Relaxed surfaces of CdAlAsS (R3m)

Miller indices refer to the conventional cell with roughly a = 4.1 Å, c = 19.8 Å. A slab's termination, or an adsorbate's site, needn't be the most stable one. Unless it was free, the lattice is the bulk crystal's, which may come from another functional.

A (11-20) slab with H2O added as an adsorbate (4 Al, 4 As, 4 Cd, 2 H, 1 O and 4 S atoms), relaxed in r2SCAN+rVV10 with the first 8 atoms held:
19
Lattice="7.0014 0 0 2.3338 6.6699 0 0 0 20.4434" pbc="T T F"
As 2.288 3.97 5.693
S 4.741 1.073 5.77
Cd 9.171 6.435 6.386
Al 4.405 3.157 6.452
Cd 3.571 0.038 7.781
Al 1.298 3.35 7.832
S 1.244 1.061 8.041
As 5.951 4.121 8.028
S 4.746 1.07 9.919
As 2.41 4.099 9.914
Cd 0.084 0.038 10.141
Al 4.785 3.37 10.097
Cd 5.657 6.453 11.556
Al 8.082 3.251 11.787
S 1.213 1.038 12.21
As 5.791 3.988 12.244
H 3.212 3.811 13.051
O 2.253 3.987 13.191
H 2.188 4.946 13.321

A (11-20) slab (4 Al, 4 As, 4 Cd and 4 S atoms), relaxed in r2SCAN+rVV10 with the first 8 atoms held:
16
Lattice="7.0014 0 0 2.3338 6.6699 0 0 0 20.4434" pbc="T T F"
As 2.288 3.97 5.693
S 4.741 1.073 5.77
Cd 9.171 6.435 6.386
Al 4.405 3.157 6.452
Cd 3.571 0.038 7.781
Al 1.298 3.35 7.832
S 1.244 1.061 8.041
As 5.951 4.121 8.028
S 4.746 1.056 9.903
As 2.455 4.111 9.914
Al 4.804 3.345 10.113
Cd 0.067 0.027 10.159
Al 7.909 3.143 11.489
Cd 5.67 6.42 11.55
S 1.241 1.057 12.17
As 5.796 3.96 12.255
